Relaxed structures from a DFT study of interstitial Fe inside the layer in free-standing monolayer 2H-WS2

They can include metastable forms and reference structures, such as a clean host or a free molecule. Learned potentials proposed many of the starting structures, and made any amorphous part.

A slab (FeS72W36, charge +2, net moment 2 μB), relaxed in r2SCAN+rVV10:
109
Lattice="19.0199 0 0 -9.5099 16.4717 0 0 0 19" pbc="T T F"
S -1.583 4.77 7.839
S -7.755 15.46 7.84
S 4.588 15.459 7.84
S 3.196 1.835 7.938
S 6.353 1.835 7.933
S 9.499 1.835 7.933
S 12.656 1.835 7.937
S 1.603 4.595 7.938
S 4.767 4.582 7.938
S 7.926 4.58 7.933
S 11.085 4.582 7.937
S 14.25 4.595 7.937
S 3.181 7.328 7.933
S 6.346 7.318 7.933
S 9.507 7.318 7.933
S 12.671 7.329 7.933
S -3.188 7.373 7.933
S 0.021 7.372 7.934
S -4.749 10.069 7.929
S -1.584 10.078 7.931
S 1.581 10.069 7.929
S 4.755 10.053 7.933
S 7.926 10.054 7.938
S 11.098 10.054 7.933
S -6.304 12.769 7.934
S -3.159 12.805 7.932
S -0.009 12.805 7.932
S 3.136 12.769 7.934
S 6.333 12.787 7.938
S 9.52 12.788 7.938
S -4.699 15.547 7.934
S 1.532 15.547 7.934
S -1.584 15.55 7.93
S 0.003 1.831 7.982
S 15.85 1.831 7.982
S 7.927 15.555 7.982
W 6.368 0.003 9.501
W 9.484 0.003 9.501
Fe 17.436 0.915 9.497
W 4.773 2.748 9.501
W 11.079 2.748 9.5
W 1.627 2.769 9.5
W 7.926 2.754 9.501
W 14.225 2.769 9.5
W -1.584 3.159 9.499
W 3.182 5.504 9.501
W 6.348 5.494 9.501
W 9.504 5.495 9.501
W 12.671 5.504 9.5
W -3.183 5.551 9.5
W 0.016 5.551 9.5
W 4.763 8.232 9.501
W 7.926 8.228 9.501
W 11.089 8.232 9.501
W -1.584 8.263 9.5
W 1.602 8.258 9.501
W 14.25 8.258 9.5
W -3.166 10.983 9.501
W -0.002 10.983 9.501
W 3.16 10.956 9.501
W 6.335 10.965 9.501
W 9.518 10.966 9.501
W 12.692 10.957 9.501
W -7.878 13.684 9.501
W -4.73 13.713 9.501
W -1.584 13.723 9.501
W 1.563 13.713 9.501
W 4.711 13.684 9.5
W 7.926 13.679 9.5
W -9.15 16.265 9.5
W 5.983 16.265 9.499
W -6.279 16.454 9.501
W 3.112 16.454 9.5
S 0.001 1.83 11.016
S 15.851 1.831 11.016
S 7.926 15.557 11.016
S 3.196 1.835 11.063
S 6.353 1.835 11.069
S 9.5 1.835 11.068
S 12.657 1.835 11.063
S 1.602 4.594 11.063
S 4.767 4.582 11.064
S 7.926 4.58 11.068
S 11.086 4.582 11.063
S 14.25 4.594 11.062
S 3.181 7.328 11.068
S 6.345 7.318 11.069
S 9.507 7.318 11.068
S 12.671 7.328 11.068
S -3.188 7.372 11.067
S 0.02 7.372 11.067
S -4.748 10.069 11.072
S -1.584 10.078 11.07
S 1.581 10.069 11.072
S 4.755 10.054 11.068
S 7.926 10.054 11.064
S 11.098 10.054 11.068
S -6.304 12.769 11.068
S -3.159 12.805 11.07
S -0.009 12.805 11.07
S 3.136 12.769 11.067
S 6.333 12.788 11.063
S 9.519 12.788 11.063
S -4.7 15.548 11.068
S 1.532 15.548 11.067
S -1.584 15.55 11.072
S -1.584 4.769 11.16
S -7.756 15.46 11.161
S 4.589 15.46 11.16

A slab (FeS72W36), relaxed in r2SCAN+rVV10:
109
Lattice="19.0199 0 0 -9.5099 16.4717 0 0 0 19" pbc="T T F"
S 7.676 15.412 7.54
S 12.66 1.837 7.826
S 15.891 1.879 7.847
S 11.068 4.568 7.841
S 14.258 4.568 7.825
S -3.166 7.321 7.808
S 9.491 7.299 7.841
S 12.663 7.31 7.81
S 4.746 10.039 7.829
S 7.922 10.044 7.826
S -4.752 10.068 7.808
S -1.578 10.069 7.813
S 1.586 10.056 7.826
S 11.086 10.062 7.825
S 6.299 12.748 7.785
S -0.007 12.816 7.826
S 3.146 12.796 7.801
S 9.574 12.82 7.846
S 1.558 15.561 7.829
S 4.681 15.551 7.785
S 9.47 1.836 7.876
S -1.555 4.567 7.907
S 1.593 4.57 7.948
S 7.888 4.553 7.902
S 0.012 7.316 7.856
S 3.177 7.301 7.883
S 6.326 7.282 7.876
S -6.331 12.84 7.906
S -3.168 12.822 7.855
S -4.754 15.565 7.948
S -1.598 15.571 7.883
S 6.275 1.837 7.975
S 4.73 4.514 7.975
S 0.029 1.797 8.154
S 3.1 1.789 8.157
S -7.938 15.597 8.154
Fe 9.102 16.235 8.972
W 4.734 13.713 9.347
W 7.887 13.722 9.294
W 6.318 16.439 9.294
W 12.66 0.001 9.381
W 11.087 2.744 9.409
W 14.253 2.737 9.39
W 9.501 5.485 9.423
W 12.669 5.487 9.385
W 15.829 5.514 9.391
W 4.758 8.245 9.425
W 7.921 8.228 9.409
W 11.088 8.226 9.385
W 14.258 8.231 9.364
W -1.59 8.251 9.384
W 1.585 8.256 9.418
W 12.691 10.95 9.391
W -3.159 10.967 9.384
W 0.005 10.983 9.384
W 3.168 10.982 9.383
W 6.331 10.962 9.381
W 9.497 10.973 9.389
W -1.567 13.715 9.417
W 1.586 13.722 9.383
W 0.01 16.469 9.425
W 7.917 2.739 9.482
W -1.617 2.797 9.531
W 0.008 5.545 9.479
W 3.172 5.525 9.504
W 6.332 5.485 9.482
W -7.894 13.671 9.531
W -4.703 13.705 9.478
W -3.138 16.455 9.504
W 4.736 2.733 9.598
W 1.542 2.938 9.698
W -6.194 16.336 9.697
W 0.8 0.461 10.557
S 8.022 15.611 10.756
S 14.247 4.574 10.947
S -3.191 7.346 10.94
S 12.679 7.319 10.938
S -4.743 10.034 10.94
S 11.086 10.05 10.947
S -1.579 10.068 10.947
S 3.178 12.815 10.938
S 6.336 12.824 10.902
S 4.765 15.545 10.902
S 9.537 1.821 11.001
S 12.678 1.821 10.957
S 15.809 1.778 10.957
S 7.944 4.585 11.025
S 11.103 4.577 10.968
S -1.658 4.695 11.01
S 6.347 7.347 11.001
S 9.516 7.325 10.968
S -0.023 7.399 10.991
S 3.177 7.395 11.01
S 1.587 10.093 10.96
S 4.753 10.091 10.963
S 7.917 10.068 10.957
S -6.272 12.687 11.009
S -3.113 12.751 10.99
S 0.025 12.798 10.96
S 9.445 12.8 10.957
S -1.516 15.524 11.01
S 1.606 15.541 10.963
S 6.379 1.815 11.092
S 4.762 4.615 11.092
S 1.594 4.8 11.148
S -4.555 15.45 11.148
S 3.129 1.805 11.208
S -0.104 2.356 11.46
S -7.521 15.202 11.46

A slab (FeS72W36, net moment 2 μB), relaxed in r2SCAN+rVV10:
109
Lattice="19.0199 0 0 -9.5099 16.4717 0 0 0 19" pbc="T T F"
S -7.499 15.311 7.525
S 3.164 1.894 7.924
S -6.262 12.705 7.907
S 9.452 12.785 7.924
S -4.623 15.542 7.907
S 6.382 1.839 7.966
S 9.555 1.833 8.036
S 1.565 4.625 8.008
S 4.772 4.592 7.956
S 7.96 4.569 7.993
S -3.177 7.315 8.048
S -0.014 7.342 8.012
S 3.164 7.341 7.96
S 6.354 7.313 7.962
S 9.533 7.294 7.993
S 12.7 7.281 8.036
S -4.735 10.031 7.994
S 7.919 10.043 7.956
S 11.109 10.025 7.966
S -1.586 10.062 8.001
S 1.568 10.076 7.983
S 4.735 10.062 7.96
S -3.129 12.788 7.965
S 0.004 12.814 8.001
S 3.145 12.814 8.012
S 6.287 12.804 8.008
S -1.544 15.557 7.994
S 1.586 15.566 8.048
S 12.733 1.834 8.118
S 14.288 4.528 8.118
S -1.604 4.624 8.064
S 11.134 4.553 8.059
S 4.704 15.549 8.064
S -0.036 1.874 8.207
S 7.869 15.566 8.207
S 15.908 1.797 8.252
Fe -9.062 16.213 8.626
W -7.891 13.696 9.35
W -6.297 16.458 9.35
W 6.366 0.003 9.528
W 4.771 2.749 9.502
W 3.191 5.524 9.527
W 6.353 5.49 9.531
W 4.761 8.233 9.52
W 7.933 8.225 9.531
W 1.59 8.256 9.548
W 6.322 10.946 9.527
W 3.155 10.967 9.548
W 9.515 10.965 9.503
W 12.69 10.958 9.528
W -4.733 13.714 9.484
W 9.501 -0.001 9.594
W 7.938 2.747 9.562
W 11.108 2.739 9.638
W 1.626 2.826 9.592
W 9.521 5.485 9.579
W 12.692 5.483 9.638
W -0.004 5.554 9.61
W -4.758 8.244 9.594
W 11.101 8.224 9.562
W -1.585 8.26 9.588
W -3.169 10.983 9.556
W -0.007 10.985 9.562
W -1.586 13.725 9.556
W 1.564 13.715 9.588
W 4.698 13.699 9.61
W 7.876 13.651 9.592
W 14.291 2.731 9.719
W -3.171 5.528 9.654
W 3.137 16.454 9.654
W -1.53 2.956 9.765
W 6.185 16.319 9.765
W 18.284 0.425 10.337
S -8.078 15.645 10.785
S 3.201 1.772 11.03
S 9.576 12.814 11.03
S -6.371 12.852 11.015
S -4.806 15.563 11.015
S 6.327 1.833 11.094
S 4.768 4.569 11.081
S 7.915 4.579 11.12
S 1.654 4.668 11.13
S 3.193 7.34 11.095
S 6.344 7.319 11.089
S 9.503 7.328 11.12
S 0.026 7.387 11.148
S 4.75 10.037 11.095
S -4.765 10.096 11.129
S -1.591 10.093 11.136
S 1.582 10.068 11.119
S 7.937 10.059 11.081
S 11.086 10.077 11.094
S 6.294 12.705 11.13
S -3.195 12.826 11.1
S -0.026 12.803 11.136
S 3.126 12.756 11.148
S -1.615 15.55 11.129
S 9.485 1.828 11.163
S 12.662 1.817 11.236
S 11.08 4.584 11.181
S 14.268 4.598 11.236
S 12.669 7.343 11.163
S -3.176 7.386 11.177
S 1.526 15.53 11.177
S 15.928 1.786 11.282
S -1.578 4.768 11.277
S 4.592 15.454 11.277
S 0.115 2.233 11.475
S 7.634 15.256 11.475

A slab (FeS72W36, net moment 2 μB), relaxed in r2SCAN+rVV10:
109
Lattice="19.0199 0 0 -9.5099 16.4717 0 0 0 19" pbc="T T F"
Fe 17.435 0.914 7.491
S 0.125 1.902 8.207
S 15.726 1.902 8.207
S 7.926 15.412 8.206
S 3.208 1.84 8.345
S 12.643 1.84 8.345
S -1.584 4.606 8.315
S 1.613 4.602 8.345
S 14.238 4.602 8.345
S 6.331 12.773 8.345
S 9.52 12.773 8.345
S -7.898 15.541 8.315
S 4.729 15.541 8.315
S 6.351 1.833 8.371
S 9.5 1.833 8.371
S 4.769 4.583 8.374
S 7.926 4.578 8.383
S 11.082 4.583 8.374
S -3.174 7.334 8.353
S 0.006 7.334 8.353
S 3.179 7.327 8.371
S 6.344 7.319 8.383
S 9.508 7.319 8.383
S 12.672 7.327 8.371
S -4.754 10.066 8.365
S -1.584 10.07 8.362
S 1.586 10.066 8.365
S 4.754 10.055 8.371
S 7.926 10.05 8.374
S 11.098 10.055 8.371
S -6.33 12.8 8.353
S -3.166 12.809 8.362
S -0.003 12.809 8.362
S 3.161 12.8 8.353
S -4.74 15.553 8.353
S -1.584 15.556 8.365
S 1.571 15.553 8.353
W -0.002 0.001 9.825
W 15.854 0.001 9.824
W -1.584 2.742 9.825
W 3.176 0.002 9.899
W 6.342 -0.001 9.928
W 9.509 -0.001 9.928
W 12.675 0.002 9.899
W 4.765 2.747 9.93
W 7.926 2.745 9.941
W 11.087 2.747 9.93
W 1.615 2.762 9.9
W 14.236 2.762 9.9
W 0.006 5.494 9.899
W 3.177 5.497 9.93
W 6.343 5.491 9.946
W 9.509 5.491 9.946
W 12.674 5.497 9.93
W 15.845 5.494 9.899
W -4.754 8.237 9.928
W -1.584 8.237 9.919
W 1.586 8.237 9.928
W 4.756 8.235 9.941
W 7.926 8.233 9.946
W 11.095 8.235 9.941
W -6.338 10.98 9.928
W -3.169 10.981 9.927
W 0 10.981 9.927
W 3.169 10.98 9.928
W 6.338 10.972 9.93
W 9.513 10.972 9.93
W -4.753 13.725 9.919
W -1.584 13.726 9.926
W 1.585 13.725 9.919
W 4.755 13.72 9.899
W 7.926 13.692 9.9
W 11.096 13.72 9.899
S -0.015 1.821 11.387
S 15.866 1.821 11.387
S -1.584 4.542 11.429
S -7.953 15.573 11.429
S 4.784 15.573 11.429
S 7.926 15.574 11.387
S 3.167 1.823 11.474
S 6.339 1.824 11.498
S 9.512 1.824 11.498
S 12.684 1.823 11.474
S 1.578 4.575 11.474
S 4.752 4.573 11.501
S 7.926 4.573 11.509
S 11.099 4.573 11.501
S 14.273 4.575 11.474
S -3.165 7.309 11.478
S -0.004 7.309 11.478
S 3.165 7.322 11.498
S 6.339 7.322 11.509
S 9.513 7.322 11.509
S 12.686 7.322 11.498
S -4.752 10.067 11.491
S -1.584 10.062 11.487
S 1.584 10.067 11.491
S 4.752 10.07 11.498
S 7.926 10.07 11.501
S 11.099 10.07 11.498
S -6.347 12.82 11.478
S -3.172 12.812 11.487
S 0.004 12.812 11.487
S 3.178 12.821 11.478
S 6.336 12.817 11.474
S 9.515 12.817 11.474
S -4.766 15.558 11.478
S -1.584 15.554 11.491
S 1.598 15.558 11.478

A slab (FeS72W36, charge +1, net moment 3 μB), relaxed in r2SCAN+rVV10:
109
Lattice="19.0199 0 0 -9.5099 16.4717 0 0 0 19" pbc="T T F"
S -1.585 4.794 7.848
S -7.735 15.447 7.847
S 4.566 15.447 7.848
S 0.035 1.85 7.925
S 3.206 1.829 7.944
S 12.646 1.828 7.945
S 15.816 1.85 7.925
S 1.602 4.606 7.944
S 14.249 4.605 7.945
S 6.322 12.782 7.944
S 9.529 12.782 7.944
S 7.926 15.516 7.925
S 6.355 1.832 7.955
S 9.496 1.832 7.955
S 4.767 4.581 7.956
S 7.926 4.579 7.957
S 11.085 4.581 7.957
S 3.18 7.332 7.955
S 6.344 7.318 7.957
S 9.507 7.318 7.957
S 12.671 7.331 7.955
S -3.187 7.385 7.951
S 0.019 7.385 7.951
S -4.747 10.07 7.954
S -1.584 10.083 7.956
S 1.578 10.07 7.954
S 4.751 10.052 7.955
S 7.926 10.053 7.957
S 11.101 10.052 7.954
S -6.293 12.763 7.951
S -3.154 12.802 7.956
S -0.014 12.802 7.956
S 3.124 12.763 7.951
S -4.689 15.54 7.951
S -1.584 15.547 7.954
S 1.521 15.54 7.951
Fe 17.435 0.915 9.298
W 6.368 0 9.523
W 9.484 0 9.523
W 4.772 2.744 9.515
W 11.08 2.744 9.516
W 1.627 2.768 9.491
W 7.926 2.752 9.523
W 14.225 2.768 9.491
W -1.584 3.143 9.478
W 3.178 5.504 9.515
W 6.346 5.493 9.522
W 9.506 5.493 9.522
W 12.673 5.504 9.516
W -3.177 5.562 9.508
W 0.008 5.562 9.508
W 4.761 8.232 9.523
W 7.926 8.23 9.522
W 11.09 8.232 9.523
W -4.768 8.258 9.523
W -1.584 8.268 9.522
W 1.6 8.258 9.523
W -6.326 10.957 9.523
W -3.166 10.983 9.527
W -0.003 10.983 9.527
W 3.158 10.957 9.523
W 6.332 10.967 9.516
W 9.519 10.967 9.515
W -7.866 13.684 9.508
W -4.726 13.71 9.522
W -1.584 13.722 9.527
W 1.557 13.71 9.522
W 4.696 13.684 9.508
W 7.926 13.679 9.49
W -9.164 16.272 9.478
W 5.995 16.272 9.478
W -6.273 16.441 9.508
W 3.105 16.441 9.508
S -0.01 1.824 10.965
S 15.861 1.824 10.965
S 7.926 15.568 10.964
S 3.182 1.831 11.066
S 6.348 1.835 11.088
S 9.503 1.835 11.088
S 12.669 1.831 11.067
S 1.592 4.584 11.067
S 4.76 4.577 11.079
S 7.926 4.579 11.089
S 11.092 4.577 11.08
S 14.259 4.584 11.067
S 3.179 7.324 11.088
S 6.344 7.318 11.088
S 9.507 7.318 11.088
S 12.673 7.324 11.088
S -3.185 7.369 11.087
S 0.017 7.369 11.086
S -4.75 10.068 11.096
S -1.584 10.078 11.096
S 1.581 10.068 11.096
S 4.756 10.057 11.088
S 7.926 10.061 11.079
S 11.095 10.057 11.087
S -6.305 12.773 11.086
S -3.159 12.805 11.096
S -0.01 12.805 11.096
S 3.136 12.772 11.086
S 6.336 12.801 11.067
S 9.515 12.801 11.066
S -4.704 15.546 11.086
S 1.535 15.546 11.086
S -1.584 15.551 11.096
S -1.584 4.756 11.153
S -7.768 15.466 11.153
S 4.599 15.466 11.153

A slab (FeS72W36, charge +1, net moment 1 μB), relaxed in r2SCAN+rVV10:
109
Lattice="19.0199 0 0 -9.5099 16.4717 0 0 0 19" pbc="T T F"
S -1.584 4.788 7.846
S -7.739 15.45 7.846
S 4.571 15.45 7.846
S 3.2 1.829 7.942
S 6.354 1.833 7.946
S 9.498 1.833 7.946
S 12.652 1.829 7.942
S 1.599 4.601 7.942
S 4.765 4.58 7.949
S 7.926 4.58 7.947
S 11.087 4.58 7.949
S 14.252 4.601 7.942
S 3.18 7.33 7.946
S 6.345 7.318 7.947
S 9.507 7.318 7.947
S 12.672 7.33 7.946
S -3.187 7.382 7.943
S 0.019 7.382 7.943
S -4.747 10.07 7.943
S -1.584 10.082 7.944
S 1.579 10.07 7.943
S 4.752 10.053 7.946
S 7.926 10.055 7.949
S 11.099 10.053 7.946
S -6.294 12.765 7.943
S -3.155 12.803 7.944
S -0.013 12.803 7.944
S 3.126 12.765 7.943
S 6.325 12.786 7.941
S 9.526 12.786 7.941
S -4.692 15.541 7.943
S -1.584 15.548 7.943
S 1.523 15.541 7.943
S 0.021 1.842 7.95
S 15.83 1.842 7.95
S 7.926 15.532 7.95
Fe 17.435 0.915 9.37
W 6.368 0 9.513
W 9.483 0 9.513
W 4.771 2.744 9.509
W 11.081 2.744 9.509
W 1.625 2.768 9.494
W 7.926 2.752 9.513
W 14.226 2.768 9.494
W -1.584 3.148 9.488
W 3.178 5.504 9.509
W 6.346 5.493 9.513
W 9.506 5.493 9.513
W 12.674 5.504 9.509
W -3.176 5.563 9.504
W 0.008 5.563 9.504
W 4.762 8.232 9.513
W 7.926 8.23 9.513
W 11.09 8.232 9.513
W -4.768 8.259 9.513
W -1.584 8.269 9.512
W 1.6 8.259 9.513
W -6.326 10.957 9.513
W -3.165 10.983 9.515
W -0.003 10.983 9.515
W 3.158 10.957 9.513
W 6.332 10.968 9.509
W 9.519 10.968 9.509
W -7.864 13.684 9.504
W -4.725 13.709 9.512
W -1.584 13.722 9.515
W 1.557 13.709 9.512
W 4.696 13.684 9.504
W 7.926 13.681 9.494
W -9.16 16.27 9.487
W 5.991 16.27 9.487
W -6.272 16.441 9.504
W 3.104 16.441 9.504
S -0.006 1.826 10.98
S 15.857 1.826 10.98
S 7.926 15.564 10.98
S 3.186 1.83 11.064
S 6.349 1.834 11.079
S 9.502 1.834 11.079
S 12.666 1.83 11.064
S 1.594 4.588 11.064
S 4.761 4.578 11.072
S 7.926 4.579 11.079
S 11.091 4.578 11.072
S 14.258 4.588 11.064
S 3.179 7.326 11.079
S 6.345 7.318 11.079
S 9.507 7.318 11.079
S 12.673 7.326 11.079
S -3.186 7.373 11.078
S 0.018 7.373 11.078
S -4.749 10.069 11.085
S -1.584 10.079 11.085
S 1.58 10.069 11.085
S 4.755 10.056 11.079
S 7.926 10.06 11.072
S 11.096 10.056 11.079
S -6.302 12.77 11.078
S -3.157 12.804 11.085
S -0.011 12.804 11.085
S 3.133 12.77 11.078
S 6.333 12.798 11.064
S 9.518 12.798 11.064
S -4.7 15.544 11.078
S 1.532 15.544 11.078
S -1.584 15.55 11.085
S -1.584 4.766 11.154
S -7.758 15.461 11.154
S 4.59 15.461 11.154

A slab (FeS72W36, charge +2, net moment 2 μB), relaxed in HSE06:
109
Lattice="18.9535 0 0 -9.4768 16.4142 0 0 0 19" pbc="T T F"
S -1.578 4.758 7.847
S -7.723 15.402 7.847
S 4.567 15.401 7.846
S 3.189 1.828 7.942
S 6.332 1.827 7.936
S 9.466 1.827 7.936
S 12.61 1.828 7.941
S 1.6 4.58 7.942
S 4.752 4.565 7.941
S 7.899 4.564 7.936
S 11.047 4.565 7.941
S 14.199 4.58 7.942
S -3.176 7.348 7.937
S 0.021 7.348 7.937
S 3.171 7.303 7.936
S 6.324 7.292 7.936
S 9.474 7.292 7.936
S 12.627 7.303 7.936
S -4.731 10.033 7.933
S -1.578 10.042 7.934
S 1.575 10.033 7.932
S 4.738 10.017 7.936
S 7.899 10.017 7.941
S 11.061 10.017 7.936
S -6.279 12.722 7.936
S 3.124 12.722 7.936
S 6.31 12.739 7.941
S 9.489 12.739 7.941
S -3.146 12.759 7.934
S -0.009 12.759 7.934
S -4.68 15.491 7.936
S -1.578 15.494 7.932
S 1.525 15.491 7.936
S 0.009 1.827 7.989
S 15.79 1.827 7.988
S 7.9 15.493 7.987
W 6.347 0.001 9.499
W 9.451 0.001 9.499
Fe 17.375 0.912 9.5
W 4.759 2.737 9.499
W 7.899 2.743 9.499
W 11.039 2.737 9.499
W 1.628 2.762 9.5
W 14.171 2.761 9.5
W -1.577 3.148 9.501
W -3.172 5.535 9.5
W 0.017 5.535 9.5
W 3.172 5.486 9.5
W 6.327 5.474 9.499
W 9.472 5.474 9.499
W 12.626 5.485 9.5
W -4.752 8.229 9.5
W -1.578 8.235 9.5
W 1.597 8.229 9.5
W 4.747 8.202 9.499
W 7.899 8.198 9.499
W 11.051 8.202 9.499
W -6.304 10.917 9.499
W -3.154 10.944 9.499
W -0.001 10.944 9.499
W 3.149 10.917 9.499
W 6.312 10.925 9.499
W 9.486 10.925 9.499
W -7.847 13.632 9.5
W 4.692 13.632 9.499
W 7.899 13.624 9.499
W -4.712 13.663 9.499
W -1.578 13.674 9.499
W 1.556 13.663 9.499
W -9.118 16.207 9.5
W 5.962 16.206 9.499
W -6.253 16.394 9.5
W 3.097 16.394 9.499
S 0.009 1.827 11.013
S 15.79 1.826 11.012
S 7.9 15.493 11.012
S 3.189 1.828 11.058
S 6.333 1.827 11.063
S 9.466 1.827 11.063
S 12.609 1.828 11.058
S 1.6 4.58 11.058
S 4.752 4.565 11.058
S 7.899 4.564 11.062
S 11.046 4.565 11.058
S 14.198 4.58 11.058
S -3.177 7.349 11.063
S 0.021 7.349 11.063
S 3.171 7.303 11.063
S 6.324 7.292 11.063
S 9.474 7.292 11.063
S 12.627 7.303 11.063
S -4.731 10.034 11.067
S -1.578 10.043 11.065
S 1.575 10.034 11.066
S 4.738 10.017 11.063
S 7.899 10.017 11.058
S 11.061 10.017 11.063
S -6.279 12.722 11.063
S 3.124 12.722 11.062
S 6.31 12.739 11.058
S 9.488 12.738 11.058
S -3.146 12.76 11.065
S -0.009 12.759 11.064
S -4.68 15.491 11.063
S -1.578 15.494 11.066
S 1.525 15.491 11.062
S -1.578 4.759 11.154
S -7.722 15.401 11.153
S 4.567 15.401 11.152

A slab (FeS72W36, charge +1, net moment 3 μB), relaxed in HSE06:
109
Lattice="18.9535 0 0 -9.4768 16.4142 0 0 0 19" pbc="T T F"
S 0.034 1.844 7.946
S 3.193 1.823 7.95
S 12.6 1.823 7.949
S 15.759 1.844 7.945
S 1.596 4.589 7.95
S 14.197 4.589 7.949
S -1.58 4.782 7.855
S 6.299 12.736 7.949
S 9.494 12.736 7.95
S -7.705 15.391 7.855
S 4.545 15.391 7.855
S 7.897 15.462 7.946
S 6.332 1.826 7.956
S 9.461 1.826 7.956
S 4.748 4.565 7.959
S 7.897 4.564 7.959
S 11.045 4.565 7.959
S 3.168 7.306 7.956
S 6.321 7.293 7.959
S 9.472 7.293 7.959
S 12.625 7.306 7.956
S -3.178 7.361 7.952
S 0.017 7.36 7.952
S -4.731 10.035 7.954
S -1.58 10.048 7.956
S 1.571 10.035 7.954
S 4.732 10.017 7.956
S 7.897 10.018 7.959
S 11.061 10.017 7.956
S -6.271 12.718 7.952
S 3.11 12.718 7.952
S -3.145 12.758 7.956
S -0.016 12.758 7.956
S -4.673 15.485 7.952
S -1.58 15.493 7.954
S 1.513 15.485 7.952
Fe 17.373 0.912 9.353
W 6.345 -0.001 9.519
W 9.448 -0.001 9.519
W 4.755 2.734 9.514
W 7.897 2.742 9.52
W 11.038 2.734 9.514
W 1.623 2.761 9.495
W 14.17 2.761 9.495
W -1.58 3.132 9.482
W -3.168 5.548 9.507
W 0.008 5.548 9.507
W 3.166 5.486 9.514
W 6.322 5.474 9.519
W 9.471 5.474 9.519
W 12.627 5.486 9.514
W -4.753 8.231 9.519
W -1.58 8.241 9.518
W 1.592 8.231 9.519
W 4.743 8.203 9.52
W 7.897 8.201 9.519
W 11.05 8.203 9.52
W -6.305 10.919 9.519
W -3.155 10.945 9.522
W -0.005 10.945 9.522
W 3.144 10.919 9.519
W 6.308 10.928 9.514
W 9.485 10.928 9.514
W -7.836 13.632 9.507
W 4.676 13.632 9.507
W 7.896 13.627 9.495
W -4.709 13.661 9.518
W -1.58 13.673 9.522
W 1.549 13.661 9.518
W -9.134 16.216 9.482
W 5.974 16.216 9.482
W -6.248 16.383 9.507
W 3.087 16.383 9.507
S -0.002 1.823 10.975
S 15.795 1.823 10.975
S 7.897 15.504 10.975
S 3.174 1.824 11.062
S 6.326 1.827 11.08
S 9.467 1.827 11.08
S 12.619 1.824 11.062
S 1.587 4.573 11.062
S 4.743 4.562 11.073
S 7.897 4.563 11.081
S 11.05 4.562 11.073
S 14.206 4.573 11.062
S -1.58 4.75 11.145
S -3.176 7.348 11.08
S 0.015 7.348 11.08
S 3.166 7.301 11.08
S 6.321 7.293 11.081
S 9.472 7.293 11.081
S 12.627 7.301 11.08
S -4.734 10.034 11.088
S -1.58 10.044 11.087
S 1.573 10.034 11.088
S 4.737 10.021 11.08
S 7.897 10.025 11.073
S 11.056 10.021 11.08
S -6.281 12.726 11.08
S 3.12 12.726 11.08
S -3.148 12.76 11.087
S -0.012 12.76 11.087
S 6.31 12.752 11.062
S 9.483 12.752 11.062
S -7.733 15.407 11.145
S 4.573 15.407 11.145
S -4.685 15.489 11.08
S -1.58 15.496 11.088
S 1.525 15.489 11.08

A slab (FeS72W36, charge +1, net moment 1 μB), relaxed in HSE06:
109
Lattice="18.9535 0 0 -9.4768 16.4142 0 0 0 19" pbc="T T F"
S 0.036 1.844 7.944
S 3.196 1.823 7.949
S 12.6 1.823 7.949
S 15.759 1.844 7.945
S 1.597 4.591 7.949
S 14.198 4.591 7.949
S -1.579 4.785 7.853
S 6.299 12.735 7.949
S 9.496 12.736 7.949
S -7.701 15.389 7.853
S 4.543 15.389 7.853
S 7.898 15.461 7.945
S 6.333 1.826 7.957
S 9.462 1.826 7.957
S 4.75 4.566 7.96
S 7.898 4.564 7.96
S 11.046 4.566 7.96
S 3.169 7.307 7.957
S 6.322 7.293 7.96
S 9.473 7.293 7.96
S 12.626 7.307 7.957
S -3.177 7.362 7.953
S 0.019 7.362 7.953
S -4.73 10.035 7.955
S -1.579 10.049 7.957
S 1.572 10.035 7.955
S 4.733 10.017 7.957
S 7.898 10.018 7.96
S 11.062 10.017 7.957
S -6.269 12.717 7.953
S 3.111 12.717 7.953
S -3.143 12.758 7.957
S -0.015 12.758 7.957
S -4.671 15.485 7.953
S -1.579 15.493 7.955
S 1.513 15.485 7.953
Fe 17.375 0.912 9.321
W 6.346 0 9.52
W 9.449 0 9.52
W 4.756 2.735 9.515
W 7.898 2.742 9.521
W 11.039 2.735 9.515
W 1.625 2.762 9.493
W 14.171 2.762 9.494
W -1.579 3.139 9.481
W -3.168 5.548 9.507
W 0.009 5.548 9.507
W 3.167 5.487 9.515
W 6.323 5.474 9.52
W 9.472 5.474 9.52
W 12.628 5.487 9.515
W -4.752 8.232 9.52
W -1.579 8.242 9.519
W 1.594 8.232 9.52
W 4.745 8.204 9.521
W 7.898 8.201 9.52
W 11.051 8.204 9.521
W -6.303 10.918 9.52
W -3.154 10.945 9.523
W -0.004 10.945 9.523
W 3.145 10.918 9.52
W 6.309 10.928 9.515
W 9.487 10.928 9.515
W -7.835 13.632 9.507
W 4.677 13.632 9.507
W 7.898 13.627 9.493
W -4.708 13.661 9.519
W -1.579 13.673 9.523
W 1.55 13.661 9.519
W -9.127 16.213 9.481
W 5.969 16.213 9.481
W -6.246 16.383 9.507
W 3.088 16.383 9.507
S -0.007 1.82 10.961
S 15.802 1.82 10.961
S 7.898 15.51 10.961
S 3.175 1.824 11.062
S 6.327 1.828 11.081
S 9.468 1.828 11.081
S 12.62 1.824 11.062
S 1.588 4.573 11.062
S 4.744 4.562 11.074
S 7.898 4.564 11.082
S 11.052 4.562 11.074
S 14.207 4.573 11.062
S -1.579 4.751 11.147
S -3.175 7.348 11.08
S 0.017 7.348 11.08
S 3.167 7.301 11.081
S 6.322 7.293 11.082
S 9.473 7.293 11.082
S 12.628 7.301 11.081
S -4.732 10.034 11.089
S -1.579 10.044 11.089
S 1.574 10.034 11.089
S 4.738 10.021 11.081
S 7.898 10.025 11.074
S 11.057 10.021 11.081
S -6.28 12.726 11.08
S 3.121 12.726 11.08
S -3.147 12.76 11.089
S -0.011 12.76 11.089
S 6.311 12.753 11.062
S 9.484 12.753 11.062
S -7.731 15.406 11.147
S 4.573 15.406 11.147
S -4.684 15.49 11.08
S -1.579 15.496 11.089
S 1.526 15.49 11.08
